Relaxed structures from a DFT study of interstitial H in amorphous InGaZnO4

They can include metastable forms and reference structures, such as a clean host or a free molecule. Learned potentials proposed many of the starting structures, and made any amorphous part.

A periodic cell (Ga24HIn24O96Zn24, charge -1), relaxed in r2SCAN:
169
Lattice="12.747 0 0 0 12.747 0 0 0 12.747" pbc="T T T"
O 2.82 4.431 0.05
In 8.725 1.812 0.122
O 6.811 2.894 0.101
O 10.032 3.439 0.234
In 7.041 10.123 0.176
O 10.494 6.922 0.295
O 8.26 12.271 0.253
Zn 5.074 2.041 0.517
O 6.708 5.618 0.48
Ga 10.012 11.507 0.559
O 11.276 0.127 0.683
O 9.058 9.612 0.681
In 3.328 11.634 0.658
In 0.024 3.153 0.79
O 5.964 8.409 0.824
O 1.09 6.711 1.095
O 1.492 12.614 1.128
Zn 3.945 8.724 1.275
O 12.53 10.29 1.411
O 3.937 0.814 1.52
Zn 3.326 3.987 1.843
Zn 6.95 7.071 1.785
Zn 6.714 4.191 1.869
O 1.694 2.946 2.091
Zn 10.08 3.968 2.073
Ga 10.383 6.925 2.111
O 8.241 1.706 2.185
O 5.063 3.223 2.206
Zn 12.426 12.2 2.161
Ga 2.149 1.164 2.351
O 11.509 2.651 2.383
O 7.062 10.426 2.39
O 3.854 10.463 2.424
O 9.694 11.455 2.514
In 7.817 12.471 2.478
O 11.284 5.443 2.632
O 8.59 7.254 2.72
In 8.991 9.396 2.84
O 3.482 7.69 2.881
O 8.343 4.378 2.961
O 10.964 8.446 2.96
In 1.54 6.83 3.102
Ga 12.424 9.533 3.075
Zn 5.063 1.58 3.279
O 6.213 6.01 3.306
Ga 5.468 10.675 3.293
O 0.574 0.825 3.449
O 3.011 5.124 3.489
O 5.905 12.486 3.607
Ga 4.471 6.381 3.708
O 1.169 8.813 3.921
O 3.187 1.583 3.994
O 12.019 11.1 3.954
Ga 11.919 2.119 4.086
In 8.436 2.521 4.144
Ga 8.026 5.873 4.231
Zn 2.987 9.671 4.16
O 8.382 0.257 4.588
In 10.098 11.717 4.647
In 2.301 3.479 4.743
In 11.437 5.215 4.7
O 5.082 9.533 4.657
O 10.269 3.294 4.824
O 6.466 2.05 4.868
O 0.523 6.3 4.86
O 8.998 9.832 4.86
Zn 0.427 12.324 4.921
O 0.222 3.431 4.993
O 9.707 6.367 4.992
O 2.376 11.516 5.023
O 11.252 0.759 5.153
Ga 6.651 0.217 5.408
Ga 3.212 0.368 5.408
O 4.468 6.924 5.444
O 7.667 4.529 5.607
O 7.368 7.228 5.819
Ga 5.755 8.244 5.814
O 4.046 3.607 5.901
Zn 5.949 3.578 5.947
In 9.512 8.178 6.075
O 11.571 8.935 6.113
O 4.852 12.694 6.058
In 0.608 7.921 6.157
O 2.215 1.361 6.601
Zn 3.833 5.511 6.568
Zn 9.579 3.869 6.657
O 2.275 9.082 6.653
O 10.143 11.669 6.78
O 0.201 12.007 6.833
O 1.904 4.4 6.911
O 11.407 4.917 6.871
Zn 1.893 10.908 6.869
Ga 0.16 3.812 7.025
Ga 7.347 5.75 7.146
Zn 11.734 10.514 7.14
O 7.131 12.251 7.127
In 10.848 0.863 7.297
O 5.67 4.984 7.425
O 5.541 8.963 7.462
O 9.266 2.132 7.562
O 12.517 2.113 7.597
Ga 8.594 11.323 7.735
O 8.396 9.493 7.82
In 3.184 2.851 7.865
Ga 1.036 0.623 7.981
O 10.113 7.239 7.971
O 8.664 4.802 8.146
O 3.349 6.724 8.065
In 5.205 12.376 8.075
O 0.303 7.172 8.263
In 3.644 8.846 8.302
O 4.783 1.667 8.434
Ga 11.537 5.993 8.481
O 2.243 11.973 8.459
O 7.031 6.859 8.759
O 0.143 4.479 8.947
Zn 9.992 8.997 8.904
O 11.667 9.971 9.039
In 1.795 5.725 9.078
O 11.942 0.324 9.237
In 5.064 6.004 9.188
O 4.606 10.763 9.22
O 1.786 1.846 9.316
In 6.767 8.921 9.279
O 3.43 4.355 9.383
O 9.381 11.736 9.351
In 8.743 2.883 9.458
In 8.878 6.361 9.683
Zn 0.261 8.574 9.721
O 2.092 9.394 9.73
In 12.563 2.513 9.911
O 6.726 3.283 10.015
O 4.761 8.053 10.046
O 6.141 0.137 10.134
Ga 5.586 1.899 10.081
Ga 2.064 11.221 10.133
Ga 11.248 11.535 10.059
O 10.687 3.191 10.18
O 10.905 6.02 10.255
O 8.946 8.356 10.404
Zn 8.09 12.263 10.711
O 6.918 10.423 10.787
O 8.678 1.339 10.894
O 1.869 6.723 10.932
Ga 5.181 11.44 10.872
Zn 2.519 1.341 11.074
O 8.633 4.807 11.072
O 5.374 5.304 11.122
O 0.463 11.364 11.094
Zn 3.813 4.066 11.237
Zn 3.137 8.402 11.195
O 3.228 12.218 11.21
H 6.909 7.511 11.322
O 4.291 2.169 11.428
Ga 10.557 4.506 11.496
O 12.372 8.412 11.562
O 10.547 10.833 11.633
Ga 6.944 4.349 11.674
O 0.683 1.908 11.843
In 10.278 8.709 11.953
O 12.336 4.665 12.207
Ga 5.711 6.947 12.175
Zn 0.131 0.076 12.34
Zn 12.376 6.604 12.411
Zn 0.661 9.796 12.547
Ga 2.36 6.172 12.627
O 3.914 7.173 12.706
O 2.642 9.675 12.674
O 5.287 11.281 12.694

A periodic cell (Ga24HIn24O96Zn24, charge -1), relaxed in HSE06:
169
Lattice="12.747 0 0 0 12.747 0 0 0 12.747" pbc="T T T"
In 8.693 1.826 0.12
O 6.798 2.905 0.093
O 2.873 4.458 0.057
O 9.996 3.439 0.231
In 7.036 10.112 0.168
O 10.501 6.959 0.324
O 8.264 12.287 0.255
Zn 5.054 2.048 0.515
O 6.707 5.621 0.472
Ga 10.004 11.521 0.552
O 11.293 0.106 0.692
O 9.053 9.632 0.677
In 3.34 11.627 0.652
In 0.015 3.127 0.77
O 5.978 8.405 0.829
O 1.108 6.691 1.115
O 1.513 12.605 1.118
Zn 3.956 8.718 1.274
O 12.569 10.275 1.431
O 3.945 0.795 1.536
Zn 6.953 7.059 1.792
Zn 3.305 3.981 1.863
Zn 6.705 4.189 1.861
O 1.689 2.913 2.019
Zn 10.083 3.977 2.064
Ga 10.373 6.94 2.135
O 8.221 1.697 2.178
O 5.055 3.216 2.199
Zn 12.445 12.179 2.156
Ga 2.154 1.158 2.342
O 11.515 2.659 2.373
O 7.066 10.435 2.382
O 3.871 10.461 2.421
O 9.689 11.458 2.515
In 7.823 12.467 2.477
O 11.258 5.453 2.649
O 8.585 7.274 2.73
In 8.993 9.41 2.834
O 3.487 7.646 2.856
O 8.332 4.372 2.965
O 10.959 8.463 2.966
In 1.549 6.83 3.117
Ga 12.428 9.53 3.089
Zn 5.056 1.577 3.281
O 6.211 6.004 3.314
Ga 5.48 10.674 3.293
O 0.58 0.819 3.438
O 3.001 5.101 3.523
O 5.918 12.482 3.613
Ga 4.468 6.361 3.714
O 1.184 8.811 3.913
O 3.177 1.602 4.003
O 12.014 11.095 3.962
Ga 11.934 2.117 4.067
In 8.443 2.511 4.12
Zn 2.98 9.705 4.137
Ga 8.023 5.864 4.237
O 8.388 0.257 4.576
O 5.087 9.527 4.646
In 10.1 11.719 4.643
In 11.432 5.206 4.701
O 10.254 3.293 4.816
In 2.312 3.479 4.803
O 6.489 2.058 4.867
O 0.501 6.321 4.855
O 9.021 9.827 4.854
Zn 0.424 12.326 4.915
O 0.224 3.428 4.98
O 9.706 6.364 4.987
O 2.388 11.53 5.027
O 11.252 0.765 5.138
Ga 6.66 0.229 5.402
Ga 3.22 0.382 5.413
O 4.469 6.915 5.441
O 7.666 4.546 5.626
O 7.369 7.238 5.825
Ga 5.75 8.238 5.808
O 4.064 3.599 5.944
Zn 5.966 3.581 5.962
In 9.53 8.172 6.055
O 11.578 8.931 6.126
O 4.861 12.717 6.061
In 0.598 7.911 6.174
O 2.222 1.359 6.612
Zn 3.852 5.511 6.592
Zn 9.559 3.876 6.652
O 2.24 9.078 6.685
O 10.134 11.688 6.774
O 0.199 12.005 6.823
O 1.901 4.366 6.888
O 11.408 4.911 6.866
Zn 1.894 10.915 6.862
Ga 0.155 3.807 7.027
Zn 11.719 10.524 7.142
O 7.137 12.266 7.12
Ga 7.353 5.772 7.158
In 10.849 0.874 7.274
O 5.679 5.014 7.446
O 5.515 8.946 7.454
O 9.284 2.142 7.577
O 12.515 2.106 7.588
Ga 8.594 11.337 7.738
O 8.374 9.516 7.837
In 3.179 2.843 7.885
Ga 1.028 0.613 7.978
O 10.105 7.243 7.955
O 3.331 6.714 8.08
In 5.224 12.392 8.07
O 8.661 4.814 8.154
O 0.296 7.16 8.27
In 3.628 8.835 8.295
O 4.772 1.659 8.456
Ga 11.526 5.991 8.469
O 2.219 11.964 8.464
O 7.041 6.879 8.773
O 0.155 4.467 8.937
Zn 9.968 8.992 8.902
O 11.649 9.97 9.036
In 1.786 5.723 9.102
O 11.938 0.317 9.22
In 5.066 6.031 9.189
O 4.618 10.781 9.195
O 1.776 1.839 9.309
In 6.743 8.933 9.257
O 3.417 4.357 9.378
O 9.377 11.748 9.352
In 8.754 2.884 9.462
In 8.88 6.365 9.689
Zn 0.252 8.581 9.726
O 2.095 9.393 9.732
In 12.558 2.497 9.893
O 6.74 3.268 10.015
O 4.752 8.064 10.018
Ga 11.237 11.533 10.048
O 6.147 0.135 10.138
Ga 5.594 1.894 10.088
Ga 2.06 11.217 10.134
O 10.694 3.17 10.188
O 10.897 5.99 10.232
O 8.979 8.337 10.427
Zn 8.092 12.275 10.715
O 6.91 10.404 10.782
O 8.669 1.355 10.901
O 1.872 6.711 10.945
Ga 5.186 11.432 10.857
Zn 2.52 1.333 11.06
O 8.634 4.811 11.067
O 5.391 5.311 11.102
O 0.464 11.358 11.09
Zn 3.831 4.075 11.229
Zn 3.138 8.401 11.19
O 3.229 12.209 11.204
H 6.893 7.535 11.309
O 4.29 2.171 11.422
Ga 10.554 4.489 11.491
O 12.37 8.408 11.571
O 10.55 10.841 11.633
Ga 6.949 4.35 11.662
O 0.666 1.902 11.823
In 10.287 8.724 11.967
O 12.308 4.662 12.237
Ga 5.72 6.944 12.18
Zn 0.138 0.066 12.34
Zn 12.37 6.605 12.457
Zn 0.668 9.794 12.55
Ga 2.376 6.179 12.639
O 3.926 7.186 12.683
O 2.652 9.678 12.675
O 5.287 11.267 12.677

A periodic cell (Ga24HIn24O96Zn24, charge +1), relaxed in r2SCAN:
169
Lattice="12.747 0 0 0 12.747 0 0 0 12.747" pbc="T T T"
In 8.657 1.847 0.094
O 6.792 2.972 0.077
O 2.634 4.345 0.053
O 2.75 9.648 0.05
O 9.921 3.479 0.218
O 3.777 7.066 0.183
In 7.027 10.187 0.161
O 8.256 12.278 0.22
O 6.771 5.763 0.294
O 10.376 6.833 0.289
Zn 5.096 2.082 0.502
Ga 9.96 11.5 0.544
O 5.992 8.37 0.595
H 1.917 9.548 0.565
O 9.021 9.615 0.641
In 3.387 11.706 0.718
O 11.368 12.704 0.695
In 0.238 3.268 0.802
O 0.989 6.686 1.15
O 1.565 12.721 1.096
Zn 4.095 8.712 1.37
O 0.336 10.208 1.437
O 4.016 0.861 1.547
Zn 7.018 7.119 1.668
Zn 3.419 4.066 1.802
Zn 6.759 4.274 1.774
Zn 10.156 3.979 2.033
Ga 10.373 6.93 2.115
Zn 12.569 12.172 2.15
O 8.19 1.715 2.158
O 5.119 3.294 2.188
O 11.633 2.698 2.318
O 1.808 3.011 2.254
Ga 2.222 1.188 2.389
O 7.038 10.39 2.369
O 3.915 10.482 2.443
O 9.666 11.455 2.489
In 7.81 12.48 2.495
O 11.302 5.475 2.637
O 8.59 7.296 2.703
O 10.989 8.543 2.745
In 8.98 9.417 2.833
O 8.367 4.425 2.883
O 3.489 7.81 2.993
Ga 12.493 9.524 3.046
In 1.556 6.855 3.128
O 6.22 6.105 3.208
Zn 5.119 1.618 3.272
O 0.635 0.842 3.448
O 3.055 5.211 3.425
Ga 5.5 10.682 3.369
O 5.945 12.48 3.627
Ga 4.501 6.444 3.722
O 12.038 11.117 3.854
O 3.26 1.539 4.004
Ga 11.959 2.137 4.041
O 1.153 8.798 4.007
In 8.407 2.583 4.103
Ga 8.021 5.897 4.167
Zn 3.003 9.652 4.161
In 2.308 3.471 4.544
O 8.408 0.29 4.587
In 10.118 11.73 4.627
In 11.434 5.235 4.7
O 5.114 9.553 4.741
O 10.281 3.307 4.768
O 9.025 9.85 4.847
O 6.454 2.05 4.85
O 0.534 6.279 4.873
Zn 0.431 12.326 4.902
O 0.269 3.434 5.001
O 9.698 6.4 4.95
O 2.382 11.49 5.011
O 11.287 0.765 5.102
Ga 6.683 0.226 5.425
Ga 3.237 0.335 5.415
O 7.596 4.539 5.491
O 4.479 6.913 5.483
O 3.944 3.625 5.828
O 7.361 7.239 5.839
Zn 5.86 3.588 5.857
Ga 5.754 8.239 5.878
In 9.491 8.184 6.079
O 11.546 8.939 6.104
O 4.878 12.647 6.054
In 0.576 7.917 6.151
O 2.221 1.306 6.608
Zn 9.623 3.837 6.621
Zn 3.742 5.533 6.58
O 2.241 9.064 6.701
Zn 1.861 10.901 6.836
O 10.146 11.686 6.78
O 0.181 12.002 6.81
O 11.423 4.913 6.861
Ga 0.2 3.832 6.996
O 1.921 4.531 7.032
Ga 7.295 5.704 7.065
Zn 11.721 10.508 7.146
O 7.149 12.248 7.15
In 10.882 0.885 7.238
O 5.618 4.934 7.36
O 9.283 2.123 7.538
O 12.546 2.131 7.58
O 5.524 8.88 7.571
Ga 8.612 11.315 7.737
In 3.158 2.839 7.811
O 8.41 9.477 7.806
Ga 1.033 0.598 7.978
O 8.629 4.766 8.032
O 10.135 7.228 7.974
In 5.202 12.345 8.069
O 3.44 6.785 8.23
O 0.322 7.167 8.275
In 3.598 8.891 8.305
O 4.738 1.64 8.399
Ga 11.569 5.97 8.496
O 2.196 11.908 8.473
O 6.985 6.782 8.763
Zn 9.978 8.967 8.918
O 0.12 4.484 8.97
In 1.807 5.701 9.068
O 11.657 9.945 9.051
O 11.906 0.327 9.202
In 5.098 5.859 9.187
O 4.564 10.709 9.227
O 1.776 1.817 9.306
In 6.815 8.881 9.301
In 8.727 2.873 9.421
O 3.428 4.306 9.377
O 9.364 11.642 9.411
In 8.885 6.279 9.555
Zn 0.255 8.527 9.736
In 12.557 2.518 9.882
O 6.675 3.302 9.939
O 2.134 9.338 9.851
Ga 5.543 1.909 10.031
Ga 11.216 11.537 10.019
O 6.08 0.129 10.101
O 10.671 3.15 10.192
Ga 2.053 11.191 10.153
O 10.874 6.007 10.256
O 8.769 8.27 10.364
O 5.054 7.897 10.528
Zn 8.017 12.281 10.671
O 6.902 10.44 10.767
O 8.588 1.349 10.868
Ga 5.146 11.427 10.862
Zn 2.534 1.31 11.036
O 8.608 4.759 10.963
O 1.883 6.7 10.95
O 0.432 11.442 11.057
Zn 3.681 4.013 11.245
O 5.275 5.235 11.161
O 3.213 12.173 11.235
Zn 3.124 8.294 11.252
O 4.285 2.153 11.423
Ga 10.535 4.482 11.491
O 12.216 8.358 11.526
Ga 6.926 4.355 11.591
O 10.686 10.717 11.685
O 0.732 1.98 11.839
In 10.082 8.559 11.918
O 12.312 4.684 12.225
Ga 5.462 6.897 12.151
Zn 0.178 0.194 12.332
Zn 12.584 10.078 12.377
Zn 12.281 6.61 12.464
Ga 2.216 6.116 12.668
O 5.279 11.304 12.683

A periodic cell (Ga24HIn24O96Zn24, charge +1), relaxed in HSE06:
169
Lattice="12.747 0 0 0 12.747 0 0 0 12.747" pbc="T T T"
O 2.684 4.361 0.046
In 8.645 1.859 0.097
O 6.79 2.977 0.073
O 2.741 9.66 0.071
O 9.906 3.478 0.218
O 3.774 7.082 0.153
In 7.018 10.185 0.157
O 8.252 12.275 0.222
O 6.752 5.76 0.293
O 10.377 6.863 0.307
Zn 5.083 2.086 0.498
Ga 9.953 11.502 0.539
O 5.995 8.369 0.591
H 1.909 9.582 0.585
O 9.01 9.623 0.634
In 3.401 11.706 0.716
O 11.376 12.68 0.696
In 0.223 3.248 0.797
O 1.581 12.712 1.098
O 1.005 6.662 1.165
Zn 4.09 8.708 1.365
O 0.335 10.19 1.433
O 4.019 0.851 1.555
Zn 7.008 7.11 1.671
Zn 3.402 4.065 1.819
Zn 6.748 4.271 1.767
Zn 10.154 3.986 2.029
Ga 10.358 6.944 2.129
Zn 12.582 12.158 2.144
O 8.188 1.701 2.151
O 1.796 2.999 2.222
O 5.109 3.286 2.178
O 11.633 2.703 2.317
Ga 2.223 1.19 2.385
O 7.04 10.395 2.364
O 3.933 10.482 2.443
O 9.659 11.452 2.487
In 7.816 12.474 2.493
O 11.271 5.485 2.654
O 8.58 7.311 2.705
O 10.981 8.552 2.75
In 8.979 9.424 2.828
O 8.351 4.417 2.89
O 3.486 7.788 2.982
Ga 12.49 9.523 3.044
In 1.557 6.853 3.138
O 6.214 6.108 3.221
Zn 5.116 1.619 3.276
O 0.638 0.839 3.44
Ga 5.512 10.679 3.375
O 3.046 5.201 3.453
O 5.96 12.475 3.63
Ga 4.495 6.441 3.735
O 12.034 11.114 3.85
O 3.251 1.555 4.009
Ga 11.974 2.136 4.031
O 1.157 8.797 3.994
In 8.416 2.572 4.082
Zn 2.999 9.668 4.133
Ga 8.014 5.889 4.171
O 8.415 0.289 4.573
In 2.318 3.473 4.58
In 10.12 11.733 4.619
In 11.418 5.238 4.704
O 5.123 9.549 4.742
O 6.476 2.057 4.844
O 10.268 3.31 4.765
O 9.049 9.846 4.837
O 0.506 6.303 4.865
O 9.688 6.405 4.947
Zn 0.431 12.324 4.893
O 0.28 3.43 4.994
O 2.395 11.505 5.015
O 11.283 0.772 5.089
Ga 6.693 0.235 5.415
Ga 3.244 0.35 5.42
O 7.593 4.556 5.506
O 4.476 6.914 5.489
O 3.957 3.617 5.851
Zn 5.873 3.592 5.868
O 7.359 7.25 5.856
Ga 5.75 8.239 5.888
In 9.497 8.183 6.067
O 11.548 8.933 6.124
O 4.888 12.675 6.056
In 0.568 7.916 6.159
O 2.23 1.305 6.622
Zn 9.609 3.837 6.623
Zn 3.755 5.531 6.599
O 2.208 9.066 6.736
Zn 1.863 10.912 6.83
O 10.142 11.702 6.769
O 0.179 12.004 6.796
O 11.427 4.906 6.854
Ga 0.201 3.826 6.994
O 1.922 4.511 7.017
Ga 7.301 5.716 7.075
Zn 11.71 10.519 7.146
O 7.154 12.25 7.137
In 10.888 0.889 7.222
O 5.623 4.958 7.377
O 9.307 2.125 7.56
O 12.546 2.126 7.573
O 5.511 8.859 7.589
Ga 8.617 11.321 7.733
In 3.156 2.835 7.825
O 8.41 9.488 7.809
Ga 1.026 0.593 7.977
O 8.626 4.768 8.04
O 10.131 7.218 7.963
In 5.225 12.362 8.061
O 3.426 6.792 8.245
O 0.318 7.154 8.276
In 3.589 8.896 8.306
O 4.73 1.636 8.418
Ga 11.569 5.962 8.486
O 2.162 11.901 8.48
O 7 6.79 8.777
Zn 9.979 8.952 8.908
O 0.128 4.475 8.959
O 11.649 9.945 9.047
In 1.802 5.697 9.072
O 11.904 0.319 9.187
In 5.097 5.901 9.183
O 4.555 10.739 9.198
O 1.766 1.817 9.304
In 6.83 8.874 9.294
In 8.746 2.861 9.434
O 3.422 4.318 9.365
O 9.361 11.653 9.404
In 8.894 6.271 9.556
Zn 0.252 8.525 9.738
In 12.559 2.51 9.87
O 2.143 9.34 9.859
Ga 5.554 1.901 10.036
O 6.704 3.273 9.95
Ga 11.21 11.534 10.01
O 6.089 0.123 10.098
O 10.684 3.134 10.205
O 10.873 5.979 10.238
Ga 2.046 11.191 10.157
O 8.79 8.258 10.365
O 5.059 7.894 10.522
Zn 8.023 12.286 10.675
O 6.891 10.419 10.76
Ga 5.149 11.418 10.841
O 8.602 1.351 10.885
Zn 2.537 1.309 11.027
O 8.615 4.761 10.965
O 1.871 6.688 10.953
O 5.305 5.244 11.131
O 0.427 11.441 11.056
Zn 3.713 4.025 11.229
O 3.209 12.17 11.232
Zn 3.114 8.289 11.258
O 4.29 2.156 11.415
Ga 10.54 4.469 11.491
O 12.2 8.356 11.525
Ga 6.935 4.352 11.583
O 10.678 10.72 11.681
O 0.72 1.978 11.834
In 10.076 8.567 11.923
Ga 5.465 6.901 12.142
Zn 0.184 0.188 12.336
O 12.298 4.683 12.254
Zn 12.575 10.077 12.371
Zn 12.275 6.615 12.495
Ga 2.221 6.11 12.668
O 5.273 11.29 12.66

A periodic cell (Ga24HIn24O96Zn24, charge +1), relaxed in r2SCAN:
169
Lattice="12.747 0 0 0 12.747 0 0 0 12.747" pbc="T T T"
O 2.485 4.374 0.036
In 8.64 1.819 0.09
O 6.769 2.932 0.056
O 9.866 3.475 0.221
In 7.033 10.167 0.15
O 8.275 12.277 0.223
O 6.811 5.729 0.291
O 10.408 6.864 0.322
Zn 0.86 9.074 0.263
O 3.889 6.834 0.446
Zn 5.067 2.034 0.484
O 5.997 8.362 0.588
O 9.086 9.669 0.645
Ga 9.964 11.5 0.638
In 3.336 11.585 0.661
O 11.327 12.734 0.695
In 0.28 3.215 0.77
O 1.008 7.002 1.054
O 1.531 12.606 1.109
Zn 4.004 8.671 1.338
O 3.986 0.792 1.499
O 12.67 10.179 1.465
Zn 3.409 4.087 1.735
Zn 6.979 7.098 1.676
Zn 6.754 4.24 1.758
Zn 10.163 3.984 2.025
O 5.088 3.278 2.149
Ga 10.353 6.936 2.144
Zn 12.52 12.137 2.149
O 8.167 1.72 2.163
O 1.844 2.957 2.218
O 11.65 2.721 2.295
Ga 2.234 1.121 2.353
O 7.027 10.392 2.35
O 3.89 10.455 2.421
O 9.629 11.463 2.546
In 7.778 12.491 2.505
O 11.316 5.486 2.626
O 8.553 7.292 2.704
O 8.356 4.424 2.883
In 8.935 9.415 2.878
O 3.438 7.851 3.045
O 10.898 8.486 2.952
In 1.518 6.897 3.114
Zn 5.114 1.61 3.244
O 6.188 6.091 3.212
Ga 12.368 9.533 3.163
Ga 5.472 10.676 3.338
O 0.626 0.838 3.415
O 3.008 5.227 3.361
O 5.925 12.474 3.626
Ga 4.461 6.451 3.696
O 11.988 11.149 3.933
O 3.267 1.518 3.976
Ga 11.973 2.159 4.015
O 1.101 8.824 4.006
In 8.399 2.594 4.113
Ga 7.997 5.892 4.169
Zn 2.983 9.647 4.171
In 2.323 3.452 4.474
O 8.383 0.318 4.602
In 11.428 5.253 4.69
O 5.122 9.564 4.732
In 10.077 11.761 4.66
O 6.428 2.062 4.839
O 10.281 3.335 4.76
O 0.525 6.298 4.863
O 8.976 9.87 4.893
Zn 0.438 12.359 4.89
O 0.289 3.465 4.967
O 9.674 6.384 4.967
O 2.386 11.507 4.989
O 11.277 0.806 5.082
Ga 6.665 0.243 5.436
Ga 3.244 0.345 5.407
O 7.584 4.543 5.506
O 4.48 6.91 5.463
Zn 5.842 3.611 5.847
O 3.927 3.656 5.799
O 7.359 7.242 5.851
Ga 5.752 8.24 5.854
In 9.484 8.183 6.083
O 11.534 8.942 6.087
O 4.876 12.647 6.063
In 0.568 7.925 6.157
O 2.225 1.344 6.576
Zn 9.613 3.904 6.608
Zn 3.734 5.559 6.578
O 2.25 9.086 6.628
Zn 1.868 10.925 6.816
O 10.147 11.738 6.801
O 0.194 12.018 6.79
O 11.438 4.961 6.86
Ga 0.221 3.89 6.963
O 1.931 4.593 7.052
Ga 7.285 5.723 7.086
Zn 11.715 10.533 7.087
In 10.879 0.973 7.187
O 7.152 12.281 7.176
O 5.607 4.958 7.376
O 9.258 2.174 7.503
O 12.567 2.198 7.533
O 5.53 8.864 7.555
In 3.151 2.874 7.801
O 8.403 9.511 7.838
Ga 8.62 11.35 7.764
Ga 1.033 0.637 7.941
O 8.636 4.814 8.045
O 10.141 7.254 8.002
In 5.192 12.368 8.081
O 3.453 6.822 8.232
In 3.592 8.926 8.235
O 0.325 7.211 8.296
O 4.727 1.666 8.39
O 2.239 11.955 8.43
Ga 11.58 6 8.516
O 6.989 6.81 8.808
Zn 9.979 9.009 8.934
O 0.127 4.532 8.989
O 11.673 9.966 9.003
O 11.909 0.414 9.09
In 1.819 5.749 9.072
In 5.089 5.877 9.214
O 4.619 10.688 9.215
O 1.774 1.842 9.287
In 6.808 8.91 9.296
In 8.708 2.889 9.399
O 3.416 4.331 9.385
O 9.412 11.642 9.441
In 8.898 6.321 9.592
Zn 0.261 8.607 9.755
O 2.124 9.392 9.762
In 12.569 2.549 9.862
O 6.662 3.313 9.928
Ga 11.313 11.605 9.902
Ga 5.514 1.932 10.032
O 6.055 0.15 10.113
Ga 1.987 11.232 10.107
O 10.666 3.151 10.158
O 10.898 6.028 10.305
O 8.845 8.312 10.421
O 5.059 7.872 10.58
Zn 8.019 12.293 10.665
O 8.58 1.36 10.848
O 6.926 10.459 10.763
O 8.603 4.753 10.945
Ga 5.138 11.43 10.859
O 0.346 11.532 10.917
Zn 2.511 1.295 11.024
O 2.021 6.771 10.952
O 5.253 5.211 11.183
Zn 3.214 8.412 11.155
O 3.181 12.152 11.21
Zn 3.621 4.032 11.265
O 4.243 2.174 11.414
Ga 10.499 4.434 11.487
Ga 6.919 4.337 11.591
O 12.341 8.375 11.596
O 10.765 10.756 11.656
O 0.719 1.924 11.829
H 11.703 10.662 11.923
In 10.192 8.586 11.963
O 12.282 4.629 12.222
Ga 5.454 6.854 12.198
Zn 0.175 0.103 12.339
Zn 12.23 6.524 12.301
Ga 2.258 6.194 12.676
O 2.741 9.513 12.716
O 5.278 11.295 12.673
